Relaxed structures from a DFT study of thiophene adsorbed on Co(0001), with a full layer of H in fcc hollows

They can include metastable forms and reference structures, such as a clean host or a free molecule. Learned potentials proposed many of the starting structures, and made any amorphous part.

A slab (C4Co64H20S, net moment 115.7 μB), relaxed in r2SCAN+rVV10 with the first 32 atoms held:
89
Lattice="9.8533 0 0 -4.9267 8.5332 0 0 0 28" pbc="T T F"
Co 0 1.422 5
Co 2.463 1.422 5
Co 4.927 1.422 5
Co 7.39 1.422 5
Co -1.232 3.555 5
Co 1.232 3.555 5
Co 3.695 3.555 5
Co 6.158 3.555 5
Co -2.463 5.689 5
Co 0 5.689 5
Co 2.463 5.689 5
Co 4.927 5.689 5
Co -3.695 7.822 5
Co -1.232 7.822 5
Co 1.232 7.822 5
Co 3.695 7.822 5
Co 1.232 0.711 7.001
Co 3.695 0.711 7.001
Co 6.158 0.711 7.001
Co 8.622 0.711 7.001
Co 0 2.844 7.001
Co 2.463 2.844 7.001
Co 4.927 2.844 7.001
Co 7.39 2.844 7.001
Co -1.232 4.978 7.001
Co 1.232 4.978 7.001
Co 3.695 4.978 7.001
Co 6.158 4.978 7.001
Co -2.463 7.111 7.001
Co 0 7.111 7.001
Co 2.463 7.111 7.001
Co 4.927 7.111 7.001
Co -0.025 1.436 9.052
Co 2.44 1.436 9.052
Co 4.903 1.437 9.053
Co 7.365 1.437 9.053
Co -1.257 3.57 9.052
Co 1.208 3.571 9.052
Co 3.671 3.57 9.053
Co 6.134 3.571 9.054
Co -2.489 5.703 9.054
Co -0.025 5.703 9.053
Co 2.439 5.703 9.054
Co 4.902 5.702 9.054
Co -3.72 7.836 9.053
Co -1.256 7.835 9.054
Co 1.207 7.836 9.056
Co 3.671 7.835 9.054
Co 1.209 0.726 11.031
Co 3.675 0.721 11.031
Co 6.135 0.726 11.041
Co 8.593 0.722 11.029
Co -0.023 2.858 11.026
Co 2.438 2.859 11.032
Co 4.907 2.859 11.032
Co 7.362 2.86 11.035
Co -1.26 4.994 11.035
Co 1.211 4.996 11.033
Co 3.671 4.992 11.038
Co 6.135 4.992 11.038
Co -2.487 7.124 11.037
Co -0.024 7.124 11.04
Co 2.441 7.125 11.041
Co 4.903 7.122 11.036
H 9.829 0.008 11.945
H 1.21 2.145 11.945
H 3.68 2.14 11.943
H 8.594 2.143 11.941
H -0.024 4.287 11.942
H 2.449 0.012 11.954
H 4.906 0.012 11.967
H 7.37 0.012 11.969
H 6.139 2.146 11.968
H 2.444 4.283 11.958
H 4.9 4.277 11.964
H 7.374 4.275 11.968
H -1.253 6.411 11.967
H 1.211 6.412 11.968
H 3.676 6.412 11.968
H 6.137 6.417 11.968
H -1.192 3.029 14.625
H 9.25 0.463 14.659
C 0.132 1.256 14.707
C -0.185 2.637 14.688
H 0.984 4.509 14.745
H 1.999 0.083 14.806
C 1.48 1.028 14.782
S 2.356 2.495 14.833
C 0.928 3.431 14.751

A slab (C4Co64H20S, net moment 115.7 μB), relaxed in r2SCAN+rVV10 with the first 32 atoms held:
89
Lattice="9.8533 0 0 -4.9267 8.5332 0 0 0 28" pbc="T T F"
Co 0 1.422 5
Co 2.463 1.422 5
Co 4.927 1.422 5
Co 7.39 1.422 5
Co -1.232 3.555 5
Co 1.232 3.555 5
Co 3.695 3.555 5
Co 6.158 3.555 5
Co -2.463 5.689 5
Co 0 5.689 5
Co 2.463 5.689 5
Co 4.927 5.689 5
Co -3.695 7.822 5
Co -1.232 7.822 5
Co 1.232 7.822 5
Co 3.695 7.822 5
Co 1.232 0.711 7.001
Co 3.695 0.711 7.001
Co 6.158 0.711 7.001
Co 8.622 0.711 7.001
Co 0 2.844 7.001
Co 2.463 2.844 7.001
Co 4.927 2.844 7.001
Co 7.39 2.844 7.001
Co -1.232 4.978 7.001
Co 1.232 4.978 7.001
Co 3.695 4.978 7.001
Co 6.158 4.978 7.001
Co -2.463 7.111 7.001
Co 0 7.111 7.001
Co 2.463 7.111 7.001
Co 4.927 7.111 7.001
Co -0.025 1.437 9.054
Co 2.438 1.436 9.052
Co 4.904 1.436 9.052
Co 7.366 1.437 9.053
Co -1.256 3.571 9.054
Co 1.207 3.57 9.053
Co 3.671 3.571 9.053
Co 6.135 3.57 9.053
Co -2.487 5.703 9.054
Co -0.025 5.702 9.054
Co 2.438 5.703 9.054
Co 4.902 5.703 9.054
Co -3.719 7.835 9.054
Co -1.256 7.835 9.052
Co 1.207 7.835 9.053
Co 3.671 7.836 9.056
Co 1.204 0.722 11.03
Co 3.671 0.725 11.028
Co 6.141 0.722 11.031
Co 8.598 0.725 11.041
Co -0.026 2.86 11.035
Co 2.441 2.859 11.031
Co 4.903 2.858 11.031
Co 7.369 2.859 11.035
Co -1.257 4.992 11.039
Co 1.207 4.992 11.037
Co 3.671 4.996 11.033
Co 6.137 4.993 11.035
Co -2.487 7.122 11.037
Co -0.024 7.12 11.034
Co 2.439 7.125 11.041
Co 4.904 7.124 11.04
H 2.437 0.009 11.947
H 4.912 0.006 11.942
H 1.206 2.144 11.946
H 3.675 2.144 11.945
H 6.143 2.142 11.949
H 4.905 4.287 11.948
H 7.37 0.012 11.97
H 9.833 0.013 11.967
H 8.602 2.146 11.967
H -0.017 4.276 11.966
H 2.444 4.283 11.954
H 7.364 4.275 11.966
H -1.253 6.419 11.969
H 1.21 6.412 11.968
H 3.674 6.412 11.967
H 6.14 6.412 11.967
H -1.803 8.182 14.646
H 5.592 0.565 14.728
C 3.389 0.697 14.701
C 4.682 1.144 14.745
H 1.375 1.617 14.699
C 2.447 1.756 14.73
S 4.748 2.85 14.821
C 3.044 2.986 14.794
H 2.576 3.958 14.822

A slab (C4Co64H20S, net moment 115.7 μB), relaxed in r2SCAN+rVV10 with the first 32 atoms held:
89
Lattice="9.8533 0 0 -4.9267 8.5332 0 0 0 28" pbc="T T F"
Co 0 1.422 5
Co 2.463 1.422 5
Co 4.927 1.422 5
Co 7.39 1.422 5
Co -1.232 3.555 5
Co 1.232 3.555 5
Co 3.695 3.555 5
Co 6.158 3.555 5
Co -2.463 5.689 5
Co 0 5.689 5
Co 2.463 5.689 5
Co 4.927 5.689 5
Co -3.695 7.822 5
Co -1.232 7.822 5
Co 1.232 7.822 5
Co 3.695 7.822 5
Co 1.232 0.711 7.001
Co 3.695 0.711 7.001
Co 6.158 0.711 7.001
Co 8.622 0.711 7.001
Co 0 2.844 7.001
Co 2.463 2.844 7.001
Co 4.927 2.844 7.001
Co 7.39 2.844 7.001
Co -1.232 4.978 7.001
Co 1.232 4.978 7.001
Co 3.695 4.978 7.001
Co 6.158 4.978 7.001
Co -2.463 7.111 7.001
Co 0 7.111 7.001
Co 2.463 7.111 7.001
Co 4.927 7.111 7.001
Co -0.024 1.435 9.053
Co 2.439 1.436 9.052
Co 4.902 1.435 9.054
Co 7.365 1.436 9.056
Co -1.257 3.571 9.053
Co 1.206 3.569 9.052
Co 3.672 3.569 9.052
Co 6.134 3.57 9.054
Co -2.488 5.704 9.054
Co -0.025 5.703 9.052
Co 2.439 5.704 9.052
Co 4.902 5.703 9.053
Co -3.719 7.836 9.054
Co -1.257 7.836 9.054
Co 1.206 7.836 9.054
Co 3.671 7.836 9.054
Co 1.208 0.722 11.036
Co 3.67 0.722 11.036
Co 6.134 0.724 11.04
Co 8.598 0.725 11.041
Co -0.029 2.854 11.029
Co 2.44 2.859 11.029
Co 4.907 2.855 11.031
Co 7.366 2.858 11.041
Co -1.26 4.994 11.035
Co 1.209 4.992 11.029
Co 3.67 4.991 11.031
Co 6.136 4.992 11.034
Co -2.488 7.125 11.039
Co -0.027 7.126 11.036
Co 2.439 7.129 11.032
Co 4.904 7.126 11.035
H 1.205 2.142 11.945
H 3.679 2.142 11.948
H -0.027 4.276 11.941
H 2.442 4.278 11.945
H 4.911 4.273 11.948
H 1.209 6.418 11.948
H 2.442 0.018 11.969
H 4.905 0.011 11.967
H 7.369 0.011 11.968
H 9.834 0.012 11.967
H 6.137 2.145 11.968
H 8.601 2.146 11.969
H 7.37 4.279 11.967
H -1.248 6.409 11.968
H 3.673 6.419 11.95
H 6.131 6.409 11.965
H 1.347 2.059 14.683
C 1.798 3.042 14.721
H -0.015 4.312 14.682
C 1.064 4.255 14.72
H 3.941 2.512 14.774
C 3.15 3.247 14.769
S 3.526 4.915 14.815
C 1.874 5.357 14.768
H 1.591 6.398 14.772

A slab (C4Co64H20S, net moment 115.7 μB), relaxed in r2SCAN+rVV10 with the first 32 atoms held:
89
Lattice="9.8533 0 0 -4.9267 8.5332 0 0 0 28" pbc="T T F"
Co 0 1.422 5
Co 2.463 1.422 5
Co 4.927 1.422 5
Co 7.39 1.422 5
Co -1.232 3.555 5
Co 1.232 3.555 5
Co 3.695 3.555 5
Co 6.158 3.555 5
Co -2.463 5.689 5
Co 0 5.689 5
Co 2.463 5.689 5
Co 4.927 5.689 5
Co -3.695 7.822 5
Co -1.232 7.822 5
Co 1.232 7.822 5
Co 3.695 7.822 5
Co 1.232 0.711 7.001
Co 3.695 0.711 7.001
Co 6.158 0.711 7.001
Co 8.622 0.711 7.001
Co 0 2.844 7.001
Co 2.463 2.844 7.001
Co 4.927 2.844 7.001
Co 7.39 2.844 7.001
Co -1.232 4.978 7.001
Co 1.232 4.978 7.001
Co 3.695 4.978 7.001
Co 6.158 4.978 7.001
Co -2.463 7.111 7.001
Co 0 7.111 7.001
Co 2.463 7.111 7.001
Co 4.927 7.111 7.001
Co -0.025 1.435 9.052
Co 2.44 1.435 9.053
Co 4.903 1.437 9.054
Co 7.365 1.437 9.054
Co -1.257 3.57 9.052
Co 1.207 3.571 9.051
Co 3.671 3.57 9.052
Co 6.133 3.571 9.054
Co -2.489 5.703 9.054
Co -0.026 5.703 9.053
Co 2.44 5.703 9.053
Co 4.902 5.703 9.054
Co -3.72 7.836 9.053
Co -1.256 7.836 9.054
Co 1.207 7.836 9.056
Co 3.67 7.836 9.054
Co 1.207 0.726 11.032
Co 3.675 0.722 11.032
Co 6.135 0.725 11.04
Co 8.594 0.722 11.032
Co -0.024 2.857 11.028
Co 2.439 2.857 11.03
Co 4.904 2.86 11.036
Co 7.363 2.86 11.036
Co -1.26 4.994 11.034
Co 1.208 4.998 11.028
Co 3.674 4.993 11.035
Co 6.134 4.991 11.039
Co -2.486 7.123 11.035
Co -0.024 7.124 11.041
Co 2.44 7.124 11.041
Co 4.902 7.123 11.035
H 1.21 2.147 11.945
H 3.68 2.142 11.949
H 8.595 2.143 11.947
H -0.022 4.285 11.94
H 2.443 4.285 11.944
H 2.45 0.01 11.95
H 4.906 0.012 11.968
H 7.37 0.012 11.969
H 9.825 0.009 11.95
H 6.138 2.147 11.967
H 4.9 4.276 11.969
H 7.375 4.276 11.969
H -1.253 6.41 11.967
H 1.211 6.411 11.969
H 3.675 6.41 11.967
H 6.137 6.418 11.964
C 1.953 3.342 14.718
C 0.537 3.403 14.715
H 2.598 4.21 14.68
H -0.032 4.322 14.675
S 1.14 0.927 14.816
H 3.446 1.717 14.776
H -1.09 1.912 14.769
C 2.423 2.057 14.769
C -0.041 2.163 14.765

A slab (C4Co64H20S, net moment 115.4 μB), relaxed in r2SCAN+rVV10 with the first 32 atoms held:
89
Lattice="9.8533 0 0 -4.9267 8.5332 0 0 0 28" pbc="T T F"
Co 0 1.422 5
Co 2.463 1.422 5
Co 4.927 1.422 5
Co 7.39 1.422 5
Co -1.232 3.555 5
Co 1.232 3.555 5
Co 3.695 3.555 5
Co 6.158 3.555 5
Co -2.463 5.689 5
Co 0 5.689 5
Co 2.463 5.689 5
Co 4.927 5.689 5
Co -3.695 7.822 5
Co -1.232 7.822 5
Co 1.232 7.822 5
Co 3.695 7.822 5
Co 1.232 0.711 7.001
Co 3.695 0.711 7.001
Co 6.158 0.711 7.001
Co 8.622 0.711 7.001
Co 0 2.844 7.001
Co 2.463 2.844 7.001
Co 4.927 2.844 7.001
Co 7.39 2.844 7.001
Co -1.232 4.978 7.001
Co 1.232 4.978 7.001
Co 3.695 4.978 7.001
Co 6.158 4.978 7.001
Co -2.463 7.111 7.001
Co 0 7.111 7.001
Co 2.463 7.111 7.001
Co 4.927 7.111 7.001
Co 2.446 1.433 9.037
Co 3.675 3.574 9.05
Co -0.028 5.709 9.036
Co 2.449 5.702 9.045
Co 4.902 1.435 9.058
Co 7.362 1.435 9.051
Co -0.031 1.451 9.064
Co -1.247 3.557 9.063
Co 1.189 3.56 9.06
Co 6.131 3.575 9.059
Co -2.498 5.706 9.054
Co 4.904 5.703 9.069
Co -3.719 7.825 9.052
Co -1.258 7.833 9.066
Co 1.204 7.833 9.058
Co 3.672 7.832 9.057
Co 1.22 0.716 10.966
Co 6.138 0.723 11.04
Co 8.589 0.696 11.015
Co 2.436 2.85 10.97
Co 7.343 2.863 11.021
Co -1.246 4.992 10.973
Co 1.2 5.002 10.96
Co 3.687 4.997 11.045
Co -0.025 7.109 11.049
Co 4.903 7.12 11.048
Co 3.652 0.729 11.054
Co 0.017 2.867 11.139
Co 4.902 2.851 11.061
Co 6.134 4.988 11.056
Co -2.481 7.133 11.076
Co 2.435 7.126 11.053
H -0.014 0.055 11.941
H 8.544 2.12 11.878
H -2.448 4.255 11.948
H 2.43 4.295 11.896
H 2.444 0.05 11.998
H 4.899 0.007 11.953
H 7.359 0.011 11.978
H 3.655 2.131 11.969
H 6.135 2.135 11.977
H 4.905 4.268 11.987
H -1.224 6.408 11.975
H 1.183 6.396 11.964
H 3.663 6.419 11.976
H 6.141 6.405 11.985
S 0.608 2.926 13.489
H 9.023 1.028 13.902
H 0.418 5.34 13.972
H 7.296 2.715 14.059
C -0.091 4.406 14.158
C -0.572 1.916 14.478
C 8.093 2.818 14.808
C -1.246 4.224 14.796
H -1.813 5.048 15.212
H -0.029 1.623 15.377
H 7.66 2.539 15.772

A slab (C4Co64H20S, net moment 98.7 μB), relaxed in rev-vdW-DF2 with the first 32 atoms held:
89
Lattice="9.8918 0 0 -4.9459 8.5665 0 0 0 28.1092" pbc="T T F"
Co 0 1.428 5.019
Co 2.473 1.428 5.019
Co 4.946 1.428 5.019
Co 7.419 1.428 5.019
Co -1.237 3.569 5.019
Co 1.237 3.569 5.019
Co 3.709 3.569 5.019
Co 6.182 3.569 5.019
Co -2.473 5.711 5.019
Co 0 5.711 5.019
Co 2.473 5.711 5.019
Co 4.946 5.711 5.019
Co -3.709 7.853 5.019
Co -1.237 7.853 5.019
Co 1.237 7.853 5.019
Co 3.709 7.853 5.019
Co 1.237 0.714 7.028
Co 3.709 0.714 7.028
Co 6.182 0.714 7.028
Co 8.656 0.714 7.028
Co 0 2.855 7.028
Co 2.473 2.855 7.028
Co 4.946 2.855 7.028
Co 7.419 2.855 7.028
Co -1.237 4.997 7.028
Co 1.237 4.997 7.028
Co 3.709 4.997 7.028
Co 6.182 4.997 7.028
Co -2.473 7.139 7.028
Co 0 7.139 7.028
Co 2.473 7.139 7.028
Co 4.946 7.139 7.028
Co -0.002 1.428 9.047
Co 2.472 1.428 9.048
Co 4.945 1.429 9.048
Co 7.417 1.429 9.047
Co -1.238 3.571 9.047
Co 1.235 3.571 9.048
Co 3.709 3.57 9.047
Co 6.181 3.571 9.047
Co -2.475 5.711 9.047
Co -0.002 5.712 9.048
Co 2.472 5.712 9.048
Co 4.945 5.711 9.047
Co -3.711 7.852 9.047
Co -1.238 7.853 9.048
Co 1.235 7.853 9.05
Co 3.708 7.853 9.047
Co 1.235 0.715 11.025
Co 3.709 0.715 11.028
Co 6.18 0.716 11.032
Co 8.652 0.714 11.026
Co -0.002 2.856 11.027
Co 2.47 2.857 11.027
Co 4.944 2.857 11.03
Co 7.416 2.857 11.029
Co -1.238 4.998 11.031
Co 1.234 5 11.027
Co 3.708 4.999 11.028
Co 6.18 4.998 11.031
Co -2.474 7.139 11.029
Co -0.002 7.14 11.032
Co 2.471 7.14 11.032
Co 4.943 7.139 11.029
H 2.471 0 11.944
H 9.884 0 11.944
H 1.231 2.144 11.943
H 3.706 2.144 11.948
H 8.646 2.143 11.944
H -0.004 4.289 11.948
H 2.468 4.291 11.945
H 4.94 0.004 11.955
H 7.415 0.003 11.954
H 6.178 2.146 11.955
H 4.938 4.284 11.954
H 7.417 4.284 11.954
H -1.243 6.427 11.955
H 1.232 6.426 11.955
H 3.706 6.428 11.955
H 6.177 6.432 11.954
C 1.123 0.679 14.722
H 8.83 1.095 14.667
C -0.047 1.488 14.723
H -3.833 8.158 14.667
H 3.307 1.075 14.798
C 2.277 1.423 14.791
C 0.239 2.83 14.79
H -0.451 3.669 14.799
S 1.936 3.107 14.856

A slab (C4Co64H20S, net moment 100.5 μB), relaxed in vdW-DF2 with the first 32 atoms held:
89
Lattice="10.2031 0 0 -5.1016 8.8362 0 0 0 28.994" pbc="T T F"
Co 0 1.472 5.178
Co 2.55 1.472 5.178
Co 5.102 1.472 5.178
Co 7.652 1.472 5.178
Co -1.276 3.681 5.178
Co 1.276 3.681 5.178
Co 3.826 3.681 5.178
Co 6.377 3.681 5.178
Co -2.55 5.891 5.178
Co 0 5.891 5.178
Co 2.55 5.891 5.178
Co 5.102 5.891 5.178
Co -3.826 8.1 5.178
Co -1.276 8.1 5.178
Co 1.276 8.1 5.178
Co 3.826 8.1 5.178
Co 1.276 0.736 7.25
Co 3.826 0.736 7.25
Co 6.377 0.736 7.25
Co 8.928 0.736 7.25
Co 0 2.945 7.25
Co 2.55 2.945 7.25
Co 5.102 2.945 7.25
Co 7.652 2.945 7.25
Co -1.276 5.155 7.25
Co 1.276 5.155 7.25
Co 3.826 5.155 7.25
Co 6.377 5.155 7.25
Co -2.55 7.363 7.25
Co 0 7.363 7.25
Co 2.55 7.363 7.25
Co 5.102 7.363 7.25
Co -0.003 1.474 9.331
Co 2.549 1.474 9.331
Co 5.099 1.475 9.333
Co 7.649 1.475 9.333
Co -1.279 3.684 9.332
Co 1.273 3.684 9.331
Co 3.825 3.684 9.332
Co 6.374 3.684 9.333
Co -2.554 5.892 9.333
Co -0.003 5.893 9.333
Co 2.549 5.893 9.333
Co 5.1 5.892 9.333
Co -3.829 8.1 9.331
Co -1.278 8.101 9.333
Co 1.273 8.101 9.335
Co 3.823 8.101 9.333
Co 1.272 0.738 11.372
Co 3.824 0.739 11.378
Co 6.373 0.739 11.382
Co 8.922 0.738 11.376
Co -0.005 2.949 11.374
Co 2.547 2.949 11.373
Co 5.097 2.948 11.38
Co 7.647 2.948 11.379
Co -1.28 5.157 11.381
Co 1.271 5.159 11.377
Co 3.823 5.158 11.379
Co 6.372 5.157 11.382
Co -2.555 7.365 11.379
Co -0.005 7.366 11.382
Co 2.547 7.366 11.382
Co 5.097 7.365 11.379
H 2.545 0.003 12.263
H 5.093 0.005 12.275
H 7.645 0.005 12.274
H 10.193 0.003 12.263
H 1.268 2.214 12.253
H 3.819 2.213 12.267
H 6.369 2.215 12.275
H 8.917 2.212 12.263
H -0.008 4.425 12.269
H 2.542 4.426 12.263
H 5.091 4.421 12.274
H 7.646 4.421 12.275
H -1.285 6.631 12.275
H 1.268 6.631 12.274
H 3.819 6.632 12.275
H 6.368 6.636 12.275
C 1.145 0.759 15.217
H 9.191 1.289 15.151
C 0.011 1.632 15.216
H -4.026 8.518 15.155
H 3.337 1.034 15.312
C 2.337 1.436 15.299
C 0.361 2.958 15.296
H -0.283 3.823 15.307
S 2.088 3.158 15.376

A slab (C4Co64H20S, net moment 99.1 μB), relaxed in rev-vdW-DF2 with the first 32 atoms held:
89
Lattice="9.8918 0 0 -4.9459 8.5665 0 0 0 28.1092" pbc="T T F"
Co 0 1.428 5.019
Co 2.473 1.428 5.019
Co 4.946 1.428 5.019
Co 7.419 1.428 5.019
Co -1.237 3.569 5.019
Co 1.237 3.569 5.019
Co 3.709 3.569 5.019
Co 6.182 3.569 5.019
Co -2.473 5.711 5.019
Co 0 5.711 5.019
Co 2.473 5.711 5.019
Co 4.946 5.711 5.019
Co -3.709 7.853 5.019
Co -1.237 7.853 5.019
Co 1.237 7.853 5.019
Co 3.709 7.853 5.019
Co 1.237 0.714 7.028
Co 3.709 0.714 7.028
Co 6.182 0.714 7.028
Co 8.656 0.714 7.028
Co 0 2.855 7.028
Co 2.473 2.855 7.028
Co 4.946 2.855 7.028
Co 7.419 2.855 7.028
Co -1.237 4.997 7.028
Co 1.237 4.997 7.028
Co 3.709 4.997 7.028
Co 6.182 4.997 7.028
Co -2.473 7.139 7.028
Co 0 7.139 7.028
Co 2.473 7.139 7.028
Co 4.946 7.139 7.028
Co 2.475 1.426 9.039
Co 7.414 1.427 9.043
Co 1.223 3.561 9.05
Co 6.179 3.572 9.047
Co -0.003 5.715 9.038
Co 2.477 5.712 9.048
Co 4.948 5.711 9.049
Co 1.236 7.852 9.049
Co 3.711 7.851 9.047
Co -0.002 1.443 9.06
Co 4.944 1.429 9.051
Co -1.221 3.558 9.064
Co 3.709 3.572 9.054
Co -2.475 5.712 9.054
Co -3.711 7.849 9.053
Co -1.239 7.853 9.052
Co 1.244 0.716 10.984
Co 3.698 0.72 11.037
Co 6.181 0.712 11.03
Co 8.652 0.7 11.007
Co 2.467 2.854 10.99
Co 4.945 2.856 11.043
Co 7.403 2.862 11.009
Co -1.224 4.996 10.99
Co 1.231 4.998 10.975
Co 3.719 5.002 11.037
Co 6.185 4.998 11.042
Co -0.001 7.127 11.033
Co 2.472 7.139 11.038
Co 4.948 7.14 11.04
Co 0.036 2.869 11.142
Co -2.471 7.141 11.052
H -0.001 0.025 11.935
H 8.603 2.135 11.882
H -2.454 4.264 11.942
H 2.473 4.309 11.914
H 1.215 6.414 11.946
H -0.009 8.562 11.946
H 2.473 0.031 11.966
H 7.419 0.003 11.958
H 3.693 2.135 11.954
H 6.181 2.139 11.954
H 4.942 4.283 11.968
H -1.216 6.43 11.957
H 3.706 6.428 11.965
H 6.178 6.426 11.97
S 0.639 2.929 13.408
H 9.124 0.998 13.879
H 0.444 5.351 13.926
H 7.372 2.683 14.054
C -0.06 4.405 14.117
C -0.512 1.902 14.443
C 8.186 2.792 14.797
C -1.202 4.207 14.784
H -1.77 5.026 15.229
H 0.069 1.631 15.336
H 7.767 2.503 15.773

A slab (C4Co64H20S, net moment 101.6 μB), relaxed in vdW-DF2 with the first 32 atoms held:
89
Lattice="10.2031 0 0 -5.1016 8.8362 0 0 0 28.994" pbc="T T F"
Co 0 1.472 5.178
Co 2.55 1.472 5.178
Co 5.102 1.472 5.178
Co 7.652 1.472 5.178
Co -1.276 3.681 5.178
Co 1.276 3.681 5.178
Co 3.826 3.681 5.178
Co 6.377 3.681 5.178
Co -2.55 5.891 5.178
Co 0 5.891 5.178
Co 2.55 5.891 5.178
Co 5.102 5.891 5.178
Co -3.826 8.1 5.178
Co -1.276 8.1 5.178
Co 1.276 8.1 5.178
Co 3.826 8.1 5.178
Co 1.276 0.736 7.25
Co 3.826 0.736 7.25
Co 6.377 0.736 7.25
Co 8.928 0.736 7.25
Co 0 2.945 7.25
Co 2.55 2.945 7.25
Co 5.102 2.945 7.25
Co 7.652 2.945 7.25
Co -1.276 5.155 7.25
Co 1.276 5.155 7.25
Co 3.826 5.155 7.25
Co 6.377 5.155 7.25
Co -2.55 7.363 7.25
Co 0 7.363 7.25
Co 2.55 7.363 7.25
Co 5.102 7.363 7.25
Co -0.005 1.486 9.346
Co 2.553 1.469 9.322
Co 5.099 1.474 9.34
Co 7.647 1.472 9.335
Co -1.265 3.673 9.345
Co 1.263 3.675 9.332
Co 3.828 3.688 9.338
Co 6.372 3.685 9.338
Co -2.559 5.896 9.338
Co -0.003 5.897 9.322
Co 2.556 5.894 9.336
Co 5.1 5.893 9.344
Co -3.83 8.095 9.34
Co -1.278 8.101 9.342
Co 1.274 8.1 9.338
Co 3.826 8.099 9.339
Co 1.282 0.748 11.326
Co 2.536 2.937 11.321
Co 1.26 5.148 11.316
Co -1.261 5.155 11.322
Co 3.811 0.743 11.393
Co 6.376 0.737 11.387
Co 8.929 0.725 11.371
Co 5.104 2.946 11.399
Co 0.043 2.966 11.438
Co 7.642 2.956 11.368
Co 3.83 5.157 11.4
Co 6.373 5.156 11.399
Co -0.001 7.347 11.39
Co -2.55 7.368 11.406
Co 2.547 7.365 11.397
Co 5.099 7.367 11.403
H 8.895 2.205 12.211
H 2.516 4.409 12.238
H 0.003 0.042 12.275
H 2.544 0.034 12.289
H 7.648 0.005 12.288
H 3.793 2.21 12.271
H 6.376 2.206 12.286
H -2.527 4.411 12.261
H 5.096 4.415 12.301
H -1.257 6.624 12.28
H 1.251 6.602 12.274
H 3.816 6.634 12.299
H 6.369 6.63 12.297
H -0.011 8.833 12.269
S 0.567 3.048 14.212
H 9.054 1.318 14.478
H 7.479 3.141 14.579
H 0.518 5.505 14.585
C -0.08 4.624 14.762
C -0.832 2.155 15.096
C -1.297 4.571 15.313
C 8.256 3.202 15.351
H -1.822 5.454 15.654
H -0.41 1.781 16.028
H 7.767 3.007 16.309
